Relaxed structures: amorphous Ca0.6Zr0.4O1.4 on GaN

The learned potential PET-MAD made the insulator by melting and quenching. DFT then relaxed each cell, the stacks only partly.

A cell of the glass alone (27 Ca, 63 O and 18 Zr atoms), relaxed in r2SCAN:
108
Lattice="11.5981 0.1116 0.3854 0.1116 12.0699 -0.25 0.3854 -0.25 11.8519" pbc="T T T"
Zr 1.152 9.943 -0.122
O 2.748 11.234 0.139
O 2.173 8.2 0.236
O 1.247 1.902 0.346
O 4.573 1.266 0.606
O 8.67 2.282 0.711
Ca 8.957 9.145 0.815
O 5.298 9.505 0.848
O 9.638 4.961 0.866
Ca 3.221 6.212 0.933
O 1.33 4.742 0.966
O 11.346 11.269 1.034
Ca 7.247 5.962 1.165
Ca 11.311 6.556 1.154
Ca 6.32 2.534 1.416
Ca 4.479 11.521 1.819
Zr 9.36 3.532 2.223
O 5.002 6.485 2.35
Zr 5.639 8.441 2.432
Ca 1.009 2.98 2.454
O 9.099 10.596 2.536
O 7.609 7.726 2.601
O 10.593 1.755 2.693
O 7.585 4.178 2.716
Zr 10.755 11.706 2.979
O 1.213 11.412 3.14
O 11.32 7.32 3.218
O 5.954 1.13 3.383
O 3.632 8.676 3.433
Ca 1.178 8.941 3.623
O 10.633 4.305 3.762
O 5.945 9.913 3.783
Ca 7.557 11.595 3.817
Ca 9.275 8.651 3.966
O 3.915 11.768 4.139
Ca 3.692 6.37 4.315
O 1.326 2.064 4.438
Ca 7.472 5.811 4.376
O 1.707 4.974 4.508
O 10.916 10.15 4.472
O 4.346 3.352 4.829
Zr 11.402 5.99 4.798
O 9.518 0.404 4.894
Zr 1.835 0.121 5.097
Zr 4.957 1.347 5.142
Zr 4.272 9.749 5.066
Ca 10.641 2.357 5.234
O 9.337 6.865 5.396
O 0.542 7.65 5.353
O 5.544 6.206 5.569
Zr 2.23 3.394 5.84
O 7.365 4.069 5.844
O 8.609 9.796 5.836
O 3.627 7.936 5.928
O 2.482 10.44 5.968
O 6.323 -0.027 6.07
O 3.091 1.392 6.245
Zr 10.294 11.108 6.183
Zr 5.468 4.264 6.409
O 5.639 9.301 6.617
O 11.786 0.343 6.792
O 10.962 5.663 6.794
O 5.588 2.287 7.029
Zr 7.196 10.596 7.006
O 9.696 2.897 7.053
Zr 10.489 7.763 7.096
Ca 1.838 8.413 7.064
Ca 7.804 1.866 7.243
Ca 8.884 4.889 7.207
O 0.975 3.098 7.302
O 3.495 4.176 7.262
Zr 5.051 7.39 7.386
O 11.24 9.744 7.433
O 8.868 11.898 7.45
O 5.747 5.449 8.102
Ca 1.479 11.359 8.182
Ca 3.739 1.991 8.305
O 9.002 8.264 8.449
Ca 10.879 1.816 8.549
O 3.411 7.33 8.56
O 11.711 7.398 8.668
Ca 11.526 4.979 8.828
O 7.024 10.591 8.995
O 6.059 7.958 9.116
Ca 3.736 5.092 9.335
O 3.094 0.247 9.506
O 9.182 4.953 9.473
O 8.571 2.075 9.551
O 1.602 9.647 9.734
Ca 10.889 9.551 9.751
O 11.013 -0.091 9.948
Zr 7.76 8.802 9.868
Ca 8.588 -0.076 10.004
Ca 1.554 7.331 9.955
O 1.52 5.177 10.052
Ca 6.809 5.778 10.065
O 3.263 2.903 10.373
O 11.278 2.994 10.647
Zr 9.055 3.487 10.836
Ca 4.565 8.353 10.828
O 8.992 10.062 10.869
O 4.763 6.128 11.033
Zr 1.48 3.464 11.083
Zr 3.307 0.77 11.399
O 7.861 7.435 11.365
O 7.266 4.05 11.568
O 11.468 8.327 11.85
Ca 11.106 0.874 12.034

A cell of the glass alone (27 Ca, 63 O and 18 Zr atoms), relaxed in r2SCAN:
108
Lattice="12.4474 0.1282 0.1499 0.1282 11.8793 -0.1739 0.1499 -0.1739 11.5921" pbc="T T T"
O 9.992 7.047 0.234
Ca 3.236 2.373 0.26
O 4.693 11.166 0.378
O 7.986 4.339 0.469
O 4.152 4.55 0.542
Ca 6.22 0.766 0.645
O 1.221 3.93 0.897
O 8.492 1.322 0.985
Ca 9.956 9.212 0.978
Ca 3.864 8.143 1.076
O 7.745 8.853 1.068
O 2.038 6.622 1.234
Zr 10.417 0.544 1.505
O 6.064 2.957 1.686
Ca 9.808 5.276 1.703
O 5.788 6.942 1.664
O 2.857 1.242 2.084
Ca 0.854 1.927 2.075
Zr 7.919 2.829 2.431
O 3.109 9.711 2.396
O 9.826 10.92 2.447
O 10.147 2.913 2.457
Zr 4.009 11.516 2.453
Zr 1.2 5.379 2.692
O 5.819 0.118 2.816
O 11.918 0.554 2.761
Zr 7.233 7.796 2.776
Ca 5.103 4.862 3.032
O 11.605 5.407 2.977
O 7.953 4.592 3.322
O 9.014 7.025 3.264
Ca 7.883 11.337 3.362
O 2.874 5.272 3.747
O 0.733 3.421 3.764
O 7.779 1.709 4.029
Ca 1.655 9.204 3.967
Zr 11.145 3.491 4.122
O 0.861 6.967 4.129
O 7.289 9.274 4.144
Ca 11.271 11.438 4.447
O 6.418 6.562 4.454
O 3.702 0.088 4.639
Ca 11.033 6.904 4.611
O 4.896 3.381 4.766
Ca 5.611 1.329 4.891
Ca 2.686 3.057 5.009
Zr 8.133 5.615 5.049
O 10.813 9.114 5.023
O 10.109 4.805 5.222
O 10.938 1.892 5.321
O 3.314 8.283 5.276
Zr 8.915 9.257 5.533
O 0.688 10.554 5.489
O 9.009 11.323 5.469
Zr 2.317 6.608 5.563
Ca 5.531 8.256 5.746
Ca 8.757 1.787 5.995
O 8.874 7.235 6.133
Ca 2.619 11.436 6.204
O 2.817 4.855 6.398
O 7.482 4.372 6.589
Ca 5.052 4.493 6.696
O 1.732 1.655 6.762
O 6.986 9.575 6.855
O 6.927 0.858 6.999
O 1.258 7.032 7.215
Ca 11.84 9.692 7.263
Ca 11.868 1.798 7.403
O 5.147 6.768 7.398
O 9.541 9.782 7.537
Zr 7.87 11.074 7.653
O 4.185 2.857 8
O 9.704 2.685 8.068
Zr 8.417 4.08 8.344
Ca 1.758 4.967 8.275
Ca 8.974 7.78 8.368
O 3.533 0.151 8.523
O 11.947 11.753 8.467
Zr 2.562 1.911 8.555
O 0.4 3.046 8.709
Ca 5.7 1.382 8.803
O 9.292 5.656 9.235
O 11.333 7.773 9.171
Zr 5.235 7.048 9.32
Ca 1.264 7.781 9.359
O 7.144 11.352 9.494
O 7.397 3.023 9.65
O 7.133 7.878 9.668
O 3.215 6.344 9.755
O 1.371 9.942 9.938
O 2.447 3.511 10.104
O 6.078 5.439 10.209
Ca 3.482 10.707 10.199
O 0.632 5.602 10.27
Zr 11.057 6.126 10.265
Zr 12.598 11.626 10.271
O 4.538 8.643 10.399
O 1.611 1.05 10.512
Zr 0.317 3.093 10.686
O 5.294 1.994 10.878
Ca 9.421 2.547 10.87
Ca 6.542 9.63 10.908
O 10.979 4.159 11.091
Zr 2.663 5.188 11.294
Ca 7.789 6.531 11.33
Zr 6.19 3.732 11.351
O 11.604 1.557 11.522
O 11.166 10.818 11.534

A cell of the glass alone (27 Ca, 63 O and 18 Zr atoms), relaxed in r2SCAN:
108
Lattice="11.7284 0.1877 0.0006 0.1877 11.6501 -0.2247 0.0006 -0.2247 11.636" pbc="T T T"
O 10.644 11.501 -0.146
O 6.435 6.624 -0.01
O 7.781 1.642 0.088
Ca 10.098 2.214 0.058
O 0.965 6.965 0.111
O 5.068 0.7 0.206
Ca 2.326 5.235 0.387
O 5.711 9.408 0.468
Ca 7.262 11.141 0.648
O 9.991 6.512 0.707
O 2.633 1.841 0.842
O 9.094 9.606 0.909
Ca 3.762 10.795 0.935
Zr 4.787 7.651 1.132
O 3.084 8.815 1.133
O 5.679 3.246 1.329
O 9.274 3.915 1.326
O 0.559 4.019 1.318
Ca 8.102 7.701 1.599
Zr 10.436 10.992 1.862
Zr 4.211 1.989 2.012
Zr 10.781 5.141 2.017
O 3.399 6.34 2.194
Ca 1.474 7.817 2.222
Ca 7.731 2.549 2.337
Ca 1.246 2.276 2.615
O 8.839 0.511 2.718
O 6.014 7.392 2.732
O 11.66 0.613 2.794
Ca 5.148 5.043 2.848
O 3.299 0.268 3.086
O 11.268 9.479 3.074
O 3.32 3.291 3.179
O 11.798 6.546 3.312
O 5.706 1.455 3.602
O 6.984 4.227 3.626
O 8.951 7.482 3.687
O 10.515 4.1 3.87
Ca 1.243 10.574 4.055
Ca 10.232 1.765 4.391
Zr 10.754 7.859 4.398
O 2.14 8.595 4.517
Ca 8.596 5.333 4.63
Ca 3.068 6.609 4.625
Zr 4.358 0.283 4.795
Ca 6.713 8.24 4.842
O 0.821 2.452 5.118
Zr 6.293 3.024 5.091
O 8.214 2.509 5.185
O 4.796 4.729 5.16
O 5.424 10.33 5.258
Ca 2.958 3.385 5.41
Zr 11.602 4.537 5.586
O 10.424 6.266 5.72
O 2.54 -0.053 5.812
O 11.082 0.264 5.899
O 1.681 5.177 5.921
O 4.669 1.865 6.03
O 4.742 7.403 5.994
O 7.459 6.466 6.158
O 11.068 8.953 6.23
O 8.284 9.443 6.263
Ca 3.555 9.241 6.534
Zr 9.804 10.687 6.644
Zr 5.668 5.819 6.843
Zr 1.064 0.804 6.888
O 6.526 3.777 6.985
O 10.558 3.775 7.099
Ca 6.658 10.842 7.076
O 8.313 0.468 7.337
Ca 8.511 2.802 7.438
Ca 9.225 7.201 7.481
O 1.227 2.49 7.923
O 1.005 10.845 7.867
Ca 2.042 5.772 8.112
O 2.254 8.112 8.125
Zr 0.397 8.755 8.065
Ca 4.817 2.675 8.158
O 4.211 4.959 8.197
O 11.535 7.003 8.416
O 5.197 9.888 8.505
O 10.134 10.249 8.555
O 6.26 6.555 8.733
O 3.313 0.989 8.842
Zr 11.291 3.388 9.09
O 6.039 1.082 9.327
O 9.614 2.267 9.366
Ca 8.331 0.505 9.587
Zr 4.535 11.377 9.633
O 1.037 4.661 9.881
O 10.139 4.859 9.926
Zr 5.271 5.337 10.042
O 9.318 7.61 9.969
Ca 6.512 8.404 9.995
O 6.829 3.909 10.103
O 0.148 8.901 10.132
Ca 0.824 11.27 10.138
O 7.891 10.186 10.199
Ca 2.32 2.447 10.305
Zr 11.232 6.468 10.43
O 0.231 1.83 10.464
O 4.3 3.502 10.544
Zr 9.744 9.464 10.549
O 2.937 10.502 10.52
Ca 2.391 8.255 10.608
O 3.879 6.522 10.96
Zr 6.083 2.301 11.062
Ca 8.39 5.034 11.22

A cell of the glass alone (27 Ca, 63 O and 18 Zr atoms), relaxed in r2SCAN:
108
Lattice="11.9393 0.304 -0.264 0.304 11.5474 -0.0095 -0.264 -0.0095 12.0409" pbc="T T T"
O 0.354 0.517 0.147
Ca 9.576 4.233 0.064
Ca 0.394 6.485 0.205
Zr 0.676 2.603 0.327
O 6.879 11.56 0.323
Ca 2.505 10.609 0.565
O 9.978 11.527 0.638
O 2.381 3.574 0.703
O 11.743 4.634 0.66
Zr 4.153 7.725 0.756
O 4.7 9.754 0.822
O 5.397 6.148 0.95
O 0.536 9.52 1.122
Ca 9.003 9.529 1.387
Zr 11.643 11.58 1.642
Ca 4.309 2.933 1.71
O 3.367 0.701 1.845
Ca 8.174 1.389 1.83
Zr 5.538 11.37 1.853
O 9.269 3.585 2.244
Ca 7.311 5.71 2.203
O 0.335 1.924 2.312
O 0.238 6.789 2.48
O 2.986 8.208 2.556
Ca 1.359 4.72 2.672
O 8.449 7.576 2.734
O 5.873 1.595 2.82
Zr 0.982 8.56 2.83
O 10.849 9.864 2.978
O 10.129 1 3.236
O 1.6 10.808 3.24
O 8.106 10.87 3.151
Zr 2.105 1.301 3.528
Zr 10.72 2.96 3.457
O 5.563 10.265 3.516
O 3.003 3.151 3.609
O 11.892 4.594 4.03
O 6.51 4.891 3.977
Ca 10.389 7.653 3.958
Ca 7.182 8.773 4.098
Ca 3.58 9.766 4.109
Zr 9.671 10.965 4.513
Ca 5.01 3.584 4.71
Ca 6.206 0.423 4.78
O 0.655 1.579 4.923
O 0.797 8.369 4.913
O 3.218 0.483 5.054
O 9.921 3.38 5.318
O 9.029 9.247 5.448
Ca 7.92 5.429 5.576
O 10.073 6.288 5.691
Ca 1.229 10.939 5.666
O 8.221 0.673 5.822
Zr 11.273 4.805 5.93
O 6.873 7.513 5.994
O 11.099 11.224 5.961
O 3.047 9.367 6.256
Ca 2.19 2.186 6.513
O 3.992 4.63 6.473
Zr 1.73 7.888 6.627
O 5.541 1.819 6.72
O 6.458 10.446 6.679
Ca 10.215 1.662 6.829
O 1.023 5.808 6.815
Ca 4.306 11.076 7.141
Zr 7.787 8.86 7.221
O 6.726 4.701 7.359
O 0.251 2.893 7.481
Ca 5.432 6.645 7.458
O 1.929 0.305 7.712
Zr 7.24 0.544 7.759
Ca 10.729 10.069 7.83
Zr 5.209 3.448 7.924
O 3.196 7.093 7.861
Zr 2.675 5.117 7.974
O 10.356 4.831 8.13
O 9.441 8.077 8.205
O 0.688 8.477 8.165
O 8.597 10.542 8.334
O 3.166 3.081 8.382
Ca 11.293 6.925 8.366
O 8.621 1.816 8.493
O 11.204 0.392 8.892
O 6.848 7.902 8.859
Ca 8.274 4.008 8.976
O 4.363 5.176 9.235
Zr -0.107 3.532 9.33
O 5.923 0.238 9.423
Zr 1.168 0.324 9.523
O 6.255 3.1 9.539
O 1.198 5.034 9.573
Ca 2.607 8.211 9.874
Zr 8.648 7.508 10.101
O 1.299 2.218 10.37
O 2.448 10.417 10.368
O 10.574 7.155 10.485
Ca 9.74 0.988 10.59
O 10.688 3.133 10.612
Ca 3.13 3.592 10.667
O 8.023 5.645 10.679
Ca 5.76 6.062 10.751
Ca 6.046 9.75 10.809
O 4.615 7.971 10.88
Zr 6.26 1.611 10.95
O 7.966 8.726 11.457
O 8.003 2.31 11.651
O 4.702 2.448 11.744
O 2.182 7.321 11.897

A cell of the glass alone (27 Ca, 63 O and 18 Zr atoms), relaxed in r2SCAN:
108
Lattice="11.4598 0.1465 -0.102 0.1465 12.1055 -0.2337 -0.102 -0.2337 12.0098" pbc="T T T"
O 6.952 11.786 -0.047
Ca 11.467 8.392 0.095
O 1.894 11.831 0.1
Ca 6.496 2.023 0.253
Ca 9.219 11.803 0.326
Zr 9.669 2.93 0.408
O 7.867 4.314 0.376
O 10.884 1.356 0.587
Ca 2.916 1.967 0.632
O 4.744 7.073 0.769
O 2.059 8.904 0.827
O 2.752 4.242 1.115
O 10.511 6.683 1.09
Ca 0.608 4.769 1.321
O 10.95 10.188 1.26
Ca 6.977 7.669 1.406
Ca 5.118 11.357 1.377
Zr 1.422 10.73 1.675
O 8.232 2.095 1.883
Zr 3.824 8.506 1.976
O 5.703 3.49 2.059
O 9.834 4.106 2.302
Zr 7.687 4.16 2.36
O 3.679 1.115 2.539
O 5.698 9.236 2.462
O 3.237 10.451 2.606
O 8.945 11.448 2.596
Ca 4.029 5.117 2.788
O 8.003 6.15 2.882
O 6.27 0.426 3.119
Zr 10.204 6.373 3.104
O 3.283 7.239 3.31
Zr 10.322 10.188 3.372
O 0.403 5.271 3.518
O 10.833 8.262 3.517
O 0.649 11.221 3.484
Zr 5.067 1.983 3.609
Zr 8.249 1.049 3.667
Ca 6.449 10.618 4.166
O 7.105 3.019 4.33
Ca 11.305 3.439 4.399
Ca 2.648 -0.019 4.482
O 4.287 3.696 4.546
O 8.395 9.466 4.509
O 9.863 1.73 4.609
O 5.651 6.12 4.705
O 1.413 1.874 4.913
Ca 7.558 7.347 5.155
O 9.653 6.44 5.295
O 4.594 1.057 5.398
O 10.609 10.522 5.362
Zr 6.024 4.41 5.534
Ca 3.779 7.264 5.462
O 7.683 0.284 5.555
Ca -0.043 0.348 5.914
Ca 11.004 8.24 5.893
Ca 3.028 2.581 6.139
O 3.9 9.38 6.232
Zr 8.748 10.62 6.291
Ca 8.713 2.466 6.39
O 7.794 4.693 6.543
O 6.624 10.377 6.486
O 2.186 11.934 6.5
O 10.591 3.747 6.805
Zr 9.784 5.471 7.121
O 2.897 6.211 7.227
O 6.394 7.559 7.218
Ca 6.024 0.496 7.262
O 5.101 3.974 7.256
O 1.14 8.976 7.357
O 9.758 12.057 7.387
O 9.308 9.062 7.476
Zr 2.621 10.371 7.537
O 11.406 6.621 7.61
Zr 5.446 9.223 7.615
O 7.604 2.186 8.271
O 2.633 3.075 8.355
Zr 3.604 4.823 8.449
O 4.43 11.216 8.428
Zr 1.591 7.301 8.642
Ca 6.947 4.336 8.72
Ca 10.99 10.133 8.659
O 3.382 8.543 8.942
O 8.845 5.693 8.954
Ca 8.037 7.89 9.001
O 7.198 11.834 9.024
Zr 8.757 0.852 9.335
O 1.542 11.264 9.274
Ca 3.056 1.026 9.372
O 6.31 9.294 9.433
O 10.643 1.775 9.553
Ca 0.496 3.449 9.565
O 5.02 5.227 9.833
O 2.157 5.603 9.823
O 0.617 8.34 10.096
Zr 5.779 11.155 10.341
O 10.136 11.427 10.269
Ca 5.295 7.739 10.669
O 1.605 1.904 10.789
Ca 2.514 9.732 10.77
Zr 0.237 0.403 10.904
O 4.54 0.843 11.141
O 8.344 1.64 11.196
Ca 9.01 5.684 11.331
O 7.523 7.376 11.278
O 10.684 4.047 11.448
O 4.607 9.822 11.542
Ca 3.596 5.221 11.595

A cell of the glass alone (27 Ca, 63 O and 18 Zr atoms), relaxed in r2SCAN:
108
Lattice="11.7637 -0.0109 -0.0939 -0.0109 11.4898 -0.0107 -0.0939 -0.0107 11.777" pbc="T T T"
O 9.53 1.572 0.036
O 11.714 4.638 0.026
Ca 11.289 0.209 0.14
O 4.927 0.336 0.136
O 1.952 0.598 0.088
Ca 7.348 0.908 0.072
Zr 8.978 8.519 0.215
Ca 7.383 5.402 0.394
O 9.318 6.545 0.5
O 10.937 9.48 0.451
Zr 10.208 3.413 0.647
O 6.86 7.688 0.647
O 5.936 2.929 0.874
O 4.266 5.602 1.02
Ca 1.098 6.557 1.002
Ca 2.866 10.05 1.002
O 0.165 2.284 1.197
O 3.229 2.812 1.561
O 4.758 9.075 1.784
Zr 4.939 1.353 1.992
O 6.717 0.463 2.212
Zr 1.709 1.433 2.159
Zr 5.368 7.177 2.155
O 1.528 8.681 2.158
O 9.48 4.012 2.346
O 9.296 8.707 2.346
Zr 11.426 9.287 2.443
Ca 7.096 9.743 2.522
Ca 9.309 6.264 2.638
O 0.275 11.336 2.561
O 3.337 0.169 2.681
O 6.653 5.519 2.655
O 11.474 6.898 2.966
Ca 3.859 4.529 3.14
O 4.024 6.882 3.585
O 6.655 7.823 3.824
O 5.07 2.072 3.894
Ca 3.098 8.977 3.958
O 1.379 1.89 4.113
Ca 7.533 1.074 4.151
O 10.944 9.86 4.396
O 2.069 4.961 4.513
Ca 9.536 3.564 4.592
O 7.728 10.402 4.551
Zr 11.707 0.41 4.74
O 9.851 1.216 4.717
Zr 6.772 5.811 4.667
Ca 9.093 8.506 4.682
Zr 0.381 6.254 4.803
O 8.748 6.081 4.917
O 7.337 3.647 4.984
O 4.966 4.774 5.102
Ca 3.589 0.395 5.196
O 1.626 10.618 5.201
O 11.429 4.454 5.389
O 1.794 7.668 5.368
Zr 5.589 2.961 5.708
Zr 1.625 3.35 5.739
Ca 3.652 6.407 5.835
O 11.036 7.559 5.84
Ca 6.307 9.098 5.815
O 4.209 9.774 5.9
O 6.281 1.024 6.178
O 3.485 2.57 6.217
Zr 0.557 9.158 6.232
Ca 9.015 11.024 6.328
O 0.393 1.847 6.542
O 5.963 6.854 6.451
O 11.264 10.921 6.734
O 8.433 8.855 6.881
Ca 9.337 6.753 7.219
O 1.688 4.359 7.466
Ca 11.134 3.826 7.69
O 5.915 3.216 7.803
O 8.968 3.152 8.03
O 1.293 8.842 8.052
Zr 6.416 1.107 8.221
O 3.822 6.086 8.198
Ca 3.569 9.722 8.181
O 8.084 0.032 8.294
Zr 0.442 0.644 8.313
Ca 3.677 3.739 8.298
O 11.036 5.882 8.331
Zr 5.737 6.618 8.458
O 2.332 0.312 8.647
O 7.646 5.895 8.578
Ca 1.421 6.513 8.643
O 4.973 0.059 8.994
Ca 7.966 9.402 9.012
O 5.742 8.478 9.061
Zr 7.604 3.938 9.179
O -0.07 2.303 9.377
Ca 9.45 1.432 9.537
O 11.081 11.194 9.609
O 7.138 2.034 9.898
O 9.525 8.218 10.084
Ca -0.079 9.03 10.06
O 5.733 4.874 10.3
Zr 3.424 0.441 10.44
O 3.375 2.825 10.385
Ca 10.408 6.03 10.413
O 3.308 9.942 10.572
O 0.808 7.109 10.73
O 8.806 4.16 10.861
Ca 1.193 2.98 11.101
Ca 5.498 9.359 11.276
O 7.661 10.101 11.437
Zr 4.528 3.941 11.669
